Relaxed point defects in TiRu (Pm-3m)

Each is one defect in a periodic cell, named by the atoms that it adds and removes. Nearby atoms may have rearranged, and its site needn't be the most stable one. Unless it was free, the lattice is the bulk crystal's, which may come from another functional.

W in place of one Ti atom (Ru32Ti31W), relaxed in r2SCAN:
64
Lattice="6.1326 -6.1326 -6.1326 6.1326 6.1326 -6.1326 6.1326 6.1326 6.1326" pbc="T T T"
Ti 9.198 0.002 -9.193
Ru 7.67 -1.533 -7.664
Ru 7.67 1.537 -7.664
Ru 10.736 1.535 -7.667
Ti 6.137 -3.056 -6.131
Ti 6.137 0.002 -6.131
Ti 9.203 0.002 -6.131
Ti 6.136 3.061 -6.131
Ti 9.207 3.064 -6.131
Ti 12.269 3.069 -6.131
Ru 4.605 -4.599 -4.6
Ru 4.603 -1.533 -4.598
Ru 7.67 -1.533 -4.598
Ru 4.603 1.537 -4.598
Ru 7.67 1.537 -4.598
Ru 10.736 1.535 -4.596
Ru 4.605 4.603 -4.6
Ru 7.668 4.603 -4.6
Ru 10.734 4.602 -4.598
Ru 13.804 4.602 -4.598
Ti 3.07 -3.064 -3.065
Ti 6.137 -3.06 -3.06
Ti 3.075 0.002 -3.069
Ti 6.136 0.002 -3.065
Ti 9.198 0.002 -3.069
Ti 3.07 3.069 -3.065
Ti 6.137 3.064 -3.06
Ti 9.203 3.068 -3.065
Ti 12.269 3.073 -3.069
Ti 6.137 6.135 -3.057
Ti 9.207 6.135 -3.06
Ti 12.269 6.135 -3.065
Ru 1.536 -1.529 -1.53
Ru 4.601 -1.531 -1.532
Ru 7.672 -1.531 -1.532
Ru 1.536 1.534 -1.53
Ru 4.601 1.535 -1.532
Ru 7.672 1.535 -1.532
Ru 10.738 1.534 -1.53
Ru 4.603 4.602 -1.534
Ru 7.67 4.602 -1.534
Ru 10.736 4.599 -1.532
Ru 7.67 7.668 -1.534
Ru 10.736 7.67 -1.532
W 0.004 0.002 0.001
Ti 3.078 0.002 0.001
Ti 6.137 0.002 0.001
Ti 9.195 0.002 0.001
Ti 3.075 3.073 0.001
Ti 6.137 3.069 0.001
Ti 9.198 3.073 0.001
Ti 6.137 6.135 0.001
Ti 9.203 6.135 0.001
Ti 9.198 9.197 0.001
Ru 1.536 1.534 1.533
Ru 4.601 1.535 1.535
Ru 7.672 1.535 1.535
Ru 4.603 4.602 1.537
Ru 7.67 4.602 1.537
Ru 7.67 7.668 1.537
Ti 3.07 3.069 3.068
Ti 6.137 3.064 3.063
Ti 6.136 6.135 3.06
Ru 4.605 4.603 4.602
